Relaxed structures from a DFT study of CCH2CHC adsorbed on Ir(211) precovered with 3.7 O per nm²

They can include metastable forms and reference structures, such as a clean host or a free molecule. Learned potentials proposed many of the starting structures, and made any amorphous part.

A slab (C4H3Ir72O4), relaxed in rev-vdW-DF2 with the first 36 atoms held:
83
Lattice="10.5678 0 0 -2.1136 10.3543 0 0 0 25" pbc="T T F"
Ir 9.511 0.863 6
Ir 7.397 2.589 6
Ir 5.284 4.314 6
Ir 3.17 6.04 6
Ir 1.057 7.766 6
Ir -1.057 9.492 6
Ir 3.523 0 6.788
Ir 1.409 1.726 6.788
Ir -0.705 3.451 6.788
Ir 7.75 5.177 6.788
Ir 5.636 6.903 6.788
Ir 3.523 8.629 6.788
Ir 5.988 0.863 7.575
Ir 3.875 2.589 7.575
Ir 1.761 4.314 7.575
Ir -0.352 6.04 7.575
Ir 8.102 7.766 7.575
Ir 5.988 9.492 7.575
Ir 0 0 8.363
Ir 8.454 1.726 8.363
Ir 6.341 3.451 8.363
Ir 4.227 5.177 8.363
Ir 2.114 6.903 8.363
Ir 0 8.629 8.363
Ir 2.466 0.863 9.151
Ir 0.352 2.589 9.151
Ir 8.806 4.314 9.151
Ir 6.693 6.04 9.151
Ir 4.579 7.766 9.151
Ir 2.466 9.492 9.151
Ir 7.045 0 9.938
Ir 4.932 1.726 9.938
Ir 2.818 3.451 9.938
Ir 0.705 5.177 9.938
Ir -1.409 6.903 9.938
Ir 7.045 8.629 9.938
Ir 9.501 0.842 10.711
Ir 7.387 2.579 10.697
Ir 5.273 4.298 10.694
Ir 3.161 6.019 10.705
Ir 1.037 7.746 10.701
Ir -1.084 9.486 10.732
Ir 1.395 1.711 11.466
Ir 9.845 3.41 11.501
Ir 7.736 5.16 11.465
Ir 5.62 6.88 11.462
Ir 3.505 8.6 11.47
Ir 1.384 10.329 11.468
Ir 5.998 0.872 12.235
Ir 3.88 2.612 12.264
Ir 1.765 4.334 12.29
Ir -0.354 6.035 12.293
Ir 8.108 7.768 12.283
Ir 5.994 9.485 12.257
Ir 6.358 3.443 13.109
Ir 4.255 5.186 13.098
Ir 2.13 6.899 13.103
Ir -0.014 8.599 13.075
Ir 8.468 1.733 13.206
Ir 10.561 0.018 13.319
Ir 8.762 4.325 13.785
Ir 6.67 5.992 13.763
Ir 4.573 7.761 13.786
Ir 2.425 9.423 13.758
Ir 2.631 0.884 13.867
Ir 0.367 2.699 13.862
Ir 4.944 1.719 14.595
Ir 2.971 3.444 14.598
Ir 0.646 5.283 14.65
Ir 6.921 8.599 14.61
Ir 4.895 10.254 14.59
Ir 9.135 6.88 14.666
C 8.965 0.449 14.846
C 0.965 0.929 14.855
O 2.123 4.579 15.822
O 6.101 1.065 15.928
C 0.261 1.637 15.854
O 8.161 8.02 15.943
C 9.457 1.093 16.124
O -0.235 6.221 16.073
H 8.749 1.876 16.445
H 0.8 2.164 16.649
H 9.51 0.344 16.938

A slab (C4H3Ir72O4), relaxed in rev-vdW-DF2 with the first 36 atoms held:
83
Lattice="10.5678 0 0 -2.1136 10.3543 0 0 0 25" pbc="T T F"
Ir 9.511 0.863 6
Ir 7.397 2.589 6
Ir 5.284 4.314 6
Ir 3.17 6.04 6
Ir 1.057 7.766 6
Ir -1.057 9.492 6
Ir 3.523 0 6.788
Ir 1.409 1.726 6.788
Ir -0.705 3.451 6.788
Ir 7.75 5.177 6.788
Ir 5.636 6.903 6.788
Ir 3.523 8.629 6.788
Ir 5.988 0.863 7.575
Ir 3.875 2.589 7.575
Ir 1.761 4.314 7.575
Ir -0.352 6.04 7.575
Ir 8.102 7.766 7.575
Ir 5.988 9.492 7.575
Ir 0 0 8.363
Ir 8.454 1.726 8.363
Ir 6.341 3.451 8.363
Ir 4.227 5.177 8.363
Ir 2.114 6.903 8.363
Ir 0 8.629 8.363
Ir 2.466 0.863 9.151
Ir 0.352 2.589 9.151
Ir 8.806 4.314 9.151
Ir 6.693 6.04 9.151
Ir 4.579 7.766 9.151
Ir 2.466 9.492 9.151
Ir 7.045 0 9.938
Ir 4.932 1.726 9.938
Ir 2.818 3.451 9.938
Ir 0.705 5.177 9.938
Ir -1.409 6.903 9.938
Ir 7.045 8.629 9.938
Ir 9.501 0.844 10.715
Ir 7.376 2.569 10.703
Ir 5.267 4.304 10.713
Ir 3.154 6.021 10.699
Ir 1.041 7.743 10.702
Ir -1.079 9.477 10.708
Ir 1.406 1.714 11.457
Ir 9.847 3.417 11.475
Ir 7.735 5.159 11.473
Ir 5.619 6.888 11.463
Ir 3.507 8.611 11.462
Ir 1.386 10.325 11.453
Ir 5.986 0.868 12.292
Ir 3.882 2.6 12.284
Ir 1.787 4.323 12.276
Ir -0.348 6.051 12.264
Ir 8.117 7.785 12.308
Ir 6.002 9.502 12.297
Ir 8.419 1.73 13.082
Ir 6.34 3.472 13.12
Ir 4.237 5.204 13.124
Ir 2.116 6.907 13.109
Ir 0.028 8.613 13.075
Ir 10.559 0.011 13.18
Ir 2.503 0.85 13.824
Ir 8.774 4.269 13.765
Ir 6.696 6.053 13.775
Ir 4.529 7.745 13.758
Ir 2.443 9.477 13.762
Ir 0.359 2.659 13.873
Ir 4.986 1.684 14.644
Ir 2.78 3.551 14.608
Ir 0.703 5.124 14.59
Ir 7.067 8.574 14.637
Ir 9.125 6.911 14.668
Ir 4.883 10.336 14.663
C 0.759 0.936 14.85
C 8.737 8.524 15.743
O 4.014 2.94 15.872
O -0.062 6.208 15.923
O 6.153 9.663 15.962
O 6.098 1.003 16.063
C 0.569 0.554 16.302
C -1.157 9.452 16.439
H 10.081 0.714 16.581
H 1.198 1.204 16.932
H -0.22 9.189 16.942

A slab (C4H3Ir72O4), relaxed in rev-vdW-DF2 with the first 36 atoms held:
83
Lattice="10.5678 0 0 -2.1136 10.3543 0 0 0 25" pbc="T T F"
Ir 9.511 0.863 6
Ir 7.397 2.589 6
Ir 5.284 4.314 6
Ir 3.17 6.04 6
Ir 1.057 7.766 6
Ir -1.057 9.492 6
Ir 3.523 0 6.788
Ir 1.409 1.726 6.788
Ir -0.705 3.451 6.788
Ir 7.75 5.177 6.788
Ir 5.636 6.903 6.788
Ir 3.523 8.629 6.788
Ir 5.988 0.863 7.575
Ir 3.875 2.589 7.575
Ir 1.761 4.314 7.575
Ir -0.352 6.04 7.575
Ir 8.102 7.766 7.575
Ir 5.988 9.492 7.575
Ir 0 0 8.363
Ir 8.454 1.726 8.363
Ir 6.341 3.451 8.363
Ir 4.227 5.177 8.363
Ir 2.114 6.903 8.363
Ir 0 8.629 8.363
Ir 2.466 0.863 9.151
Ir 0.352 2.589 9.151
Ir 8.806 4.314 9.151
Ir 6.693 6.04 9.151
Ir 4.579 7.766 9.151
Ir 2.466 9.492 9.151
Ir 7.045 0 9.938
Ir 4.932 1.726 9.938
Ir 2.818 3.451 9.938
Ir 0.705 5.177 9.938
Ir -1.409 6.903 9.938
Ir 7.045 8.629 9.938
Ir 9.5 0.843 10.712
Ir 7.392 2.571 10.705
Ir 5.277 4.3 10.702
Ir 3.155 6.024 10.702
Ir 1.034 7.739 10.698
Ir -1.08 9.482 10.721
Ir 1.391 10.323 11.448
Ir 1.4 1.702 11.465
Ir 9.855 3.411 11.506
Ir 7.734 5.153 11.477
Ir 5.615 6.883 11.469
Ir 3.505 8.607 11.464
Ir 5.98 0.88 12.261
Ir 3.87 2.596 12.279
Ir 1.782 4.322 12.288
Ir -0.343 6.051 12.291
Ir 8.103 7.782 12.258
Ir 5.995 9.485 12.261
Ir 6.363 3.43 13.104
Ir 4.234 5.192 13.099
Ir 2.126 6.921 13.096
Ir -0.003 8.603 13.076
Ir 8.468 1.734 13.199
Ir 10.55 0.01 13.323
Ir 2.575 0.84 13.829
Ir 8.817 4.382 13.804
Ir 6.649 5.993 13.759
Ir 4.567 7.761 13.787
Ir 2.414 9.453 13.757
Ir 0.384 2.664 13.865
Ir 2.984 3.486 14.635
Ir 0.61 5.251 14.606
Ir 9.139 6.853 14.607
Ir 6.91 8.614 14.64
Ir 4.88 10.262 14.569
Ir 4.947 1.728 14.673
C 8.958 0.44 14.85
C 0.956 0.895 14.877
O 1.943 4.741 15.819
C 0.256 1.614 15.869
O 8.245 7.919 15.893
O 6.186 0.977 15.971
C 9.442 1.093 16.129
O 4.08 2.814 16.065
H 8.738 1.888 16.428
H 0.804 2.138 16.659
H 9.471 0.353 16.953

A slab (C4H3Ir72O4), relaxed in rev-vdW-DF2 with the first 36 atoms held:
83
Lattice="10.5678 0 0 -2.1136 10.3543 0 0 0 25" pbc="T T F"
Ir 9.511 0.863 6
Ir 7.397 2.589 6
Ir 5.284 4.314 6
Ir 3.17 6.04 6
Ir 1.057 7.766 6
Ir -1.057 9.492 6
Ir 3.523 0 6.788
Ir 1.409 1.726 6.788
Ir -0.705 3.451 6.788
Ir 7.75 5.177 6.788
Ir 5.636 6.903 6.788
Ir 3.523 8.629 6.788
Ir 5.988 0.863 7.575
Ir 3.875 2.589 7.575
Ir 1.761 4.314 7.575
Ir -0.352 6.04 7.575
Ir 8.102 7.766 7.575
Ir 5.988 9.492 7.575
Ir 0 0 8.363
Ir 8.454 1.726 8.363
Ir 6.341 3.451 8.363
Ir 4.227 5.177 8.363
Ir 2.114 6.903 8.363
Ir 0 8.629 8.363
Ir 2.466 0.863 9.151
Ir 0.352 2.589 9.151
Ir 8.806 4.314 9.151
Ir 6.693 6.04 9.151
Ir 4.579 7.766 9.151
Ir 2.466 9.492 9.151
Ir 7.045 0 9.938
Ir 4.932 1.726 9.938
Ir 2.818 3.451 9.938
Ir 0.705 5.177 9.938
Ir -1.409 6.903 9.938
Ir 7.045 8.629 9.938
Ir 9.494 0.836 10.703
Ir 7.381 2.572 10.711
Ir 5.276 4.292 10.707
Ir 3.157 6.024 10.694
Ir 1.041 7.748 10.699
Ir -1.066 9.47 10.714
Ir 1.395 1.707 11.474
Ir 9.837 3.426 11.467
Ir 7.74 5.165 11.459
Ir 5.624 6.875 11.491
Ir 3.506 8.612 11.464
Ir 1.398 10.338 11.462
Ir 5.994 0.87 12.299
Ir 3.887 2.605 12.304
Ir 1.77 4.323 12.258
Ir -0.352 6.07 12.271
Ir 8.092 7.772 12.294
Ir 5.99 9.488 12.296
Ir 0.026 0.003 13.123
Ir 8.457 1.686 13.071
Ir 6.346 3.428 13.144
Ir 4.205 5.214 13.068
Ir 2.11 6.909 13.103
Ir 0.025 8.649 13.118
Ir 2.473 0.868 13.778
Ir 0.312 2.543 13.759
Ir 4.536 7.764 13.773
Ir 2.449 9.453 13.758
Ir 8.912 4.328 13.864
Ir 6.644 6.089 13.868
Ir 0.663 5.17 14.586
Ir -1.301 6.889 14.602
Ir 6.984 8.697 14.643
Ir 4.878 1.778 14.682
Ir 2.817 3.454 14.656
Ir 4.918 10.325 14.673
C 7.162 4.287 14.78
C 4.498 3.463 15.56
O 1.849 4.667 15.947
C 6.525 4.929 15.86
O 8.419 7.979 15.862
O 6.163 1.11 15.975
O 6.096 9.632 16.072
C 5.229 4.39 16.447
H 7.148 5.472 16.581
H 4.567 5.213 16.768
H 5.514 3.818 17.356

A slab (C4H3Ir72O4), relaxed in rev-vdW-DF2 with the first 36 atoms held:
83
Lattice="10.5678 0 0 -2.1136 10.3543 0 0 0 25" pbc="T T F"
Ir 9.511 0.863 6
Ir 7.397 2.589 6
Ir 5.284 4.314 6
Ir 3.17 6.04 6
Ir 1.057 7.766 6
Ir -1.057 9.492 6
Ir 3.523 0 6.788
Ir 1.409 1.726 6.788
Ir -0.705 3.451 6.788
Ir 7.75 5.177 6.788
Ir 5.636 6.903 6.788
Ir 3.523 8.629 6.788
Ir 5.988 0.863 7.575
Ir 3.875 2.589 7.575
Ir 1.761 4.314 7.575
Ir -0.352 6.04 7.575
Ir 8.102 7.766 7.575
Ir 5.988 9.492 7.575
Ir 0 0 8.363
Ir 8.454 1.726 8.363
Ir 6.341 3.451 8.363
Ir 4.227 5.177 8.363
Ir 2.114 6.903 8.363
Ir 0 8.629 8.363
Ir 2.466 0.863 9.151
Ir 0.352 2.589 9.151
Ir 8.806 4.314 9.151
Ir 6.693 6.04 9.151
Ir 4.579 7.766 9.151
Ir 2.466 9.492 9.151
Ir 7.045 0 9.938
Ir 4.932 1.726 9.938
Ir 2.818 3.451 9.938
Ir 0.705 5.177 9.938
Ir -1.409 6.903 9.938
Ir 7.045 8.629 9.938
Ir 9.501 0.845 10.716
Ir 7.39 2.57 10.7
Ir 5.269 4.303 10.711
Ir 3.156 6.021 10.686
Ir 1.042 7.744 10.707
Ir -1.087 9.485 10.727
Ir 1.401 1.704 11.469
Ir 9.852 3.412 11.509
Ir 7.734 5.154 11.47
Ir 5.615 6.881 11.462
Ir 3.507 8.602 11.464
Ir 1.389 10.325 11.454
Ir 5.978 0.872 12.255
Ir 3.885 2.596 12.285
Ir 1.775 4.327 12.27
Ir -0.359 6.053 12.278
Ir 8.106 7.763 12.272
Ir 5.999 9.483 12.26
Ir 6.36 3.438 13.106
Ir 4.23 5.208 13.102
Ir 2.141 6.899 13.109
Ir -0.009 8.603 13.084
Ir 8.468 1.73 13.19
Ir 10.549 0.024 13.33
Ir 2.588 0.849 13.834
Ir 8.76 4.335 13.787
Ir 6.66 5.987 13.761
Ir 4.576 7.773 13.784
Ir 2.414 9.432 13.752
Ir 0.4 2.727 13.9
Ir 5.003 1.643 14.647
Ir 2.825 3.607 14.61
Ir 0.743 5.212 14.599
Ir 6.951 8.583 14.616
Ir 4.892 10.278 14.577
Ir 9.096 6.909 14.659
C 8.969 0.43 14.848
C 0.959 0.922 14.871
O 4.073 2.988 15.85
C 0.258 1.615 15.881
O -0.091 6.213 15.946
O 6.169 0.954 16.023
O 8.136 7.967 16.001
C 9.448 1.079 16.13
H 8.737 1.864 16.441
H 0.801 2.115 16.689
H 9.485 0.331 16.946

A slab (Ir72O4), relaxed in rev-vdW-DF2 with the first 36 atoms held:
76
Lattice="10.5678 0 0 -2.1136 10.3543 0 0 0 25" pbc="T T F"
Ir 9.511 0.863 6
Ir 7.397 2.589 6
Ir 5.284 4.314 6
Ir 3.17 6.04 6
Ir 1.057 7.766 6
Ir -1.057 9.492 6
Ir 3.523 0 6.788
Ir 1.409 1.726 6.788
Ir -0.705 3.451 6.788
Ir 7.75 5.177 6.788
Ir 5.636 6.903 6.788
Ir 3.523 8.629 6.788
Ir 5.988 0.863 7.575
Ir 3.875 2.589 7.575
Ir 1.761 4.314 7.575
Ir -0.352 6.04 7.575
Ir 8.102 7.766 7.575
Ir 5.988 9.492 7.575
Ir 0 0 8.363
Ir 8.454 1.726 8.363
Ir 6.341 3.451 8.363
Ir 4.227 5.177 8.363
Ir 2.114 6.903 8.363
Ir 0 8.629 8.363
Ir 2.466 0.863 9.151
Ir 0.352 2.589 9.151
Ir 8.806 4.314 9.151
Ir 6.693 6.04 9.151
Ir 4.579 7.766 9.151
Ir 2.466 9.492 9.151
Ir 7.045 0 9.938
Ir 4.932 1.726 9.938
Ir 2.818 3.451 9.938
Ir 0.705 5.177 9.938
Ir -1.409 6.903 9.938
Ir 7.045 8.629 9.938
Ir 9.492 0.836 10.701
Ir 7.382 2.57 10.71
Ir 5.262 4.29 10.701
Ir 3.157 6.018 10.714
Ir 1.041 7.746 10.706
Ir -1.076 9.474 10.714
Ir 1.39 1.71 11.463
Ir 9.846 3.43 11.459
Ir 7.732 5.156 11.459
Ir 5.625 6.881 11.463
Ir 3.506 8.606 11.471
Ir 1.39 10.334 11.471
Ir 5.998 0.874 12.254
Ir 3.89 2.605 12.294
Ir 1.759 4.336 12.283
Ir -0.353 6.04 12.289
Ir 8.124 7.768 12.283
Ir 6.001 9.509 12.294
Ir 0.009 0.023 13.103
Ir 8.47 1.733 13.113
Ir 6.345 3.468 13.113
Ir 4.248 5.19 13.103
Ir 2.125 6.903 13.111
Ir -0.002 8.64 13.111
Ir 2.494 0.887 13.78
Ir 0.321 2.579 13.766
Ir 8.78 4.283 13.76
Ir 6.69 6.007 13.766
Ir 4.597 7.798 13.78
Ir 2.437 9.456 13.764
Ir 4.837 1.757 14.614
Ir 2.818 3.369 14.584
Ir 0.65 5.207 14.646
Ir -1.369 6.857 14.647
Ir 6.965 8.611 14.584
Ir 4.981 10.268 14.614
O 6.176 1.093 15.8
O 2.038 4.457 15.887
O 8.188 8.066 15.887
O -0.25 6.165 16.071
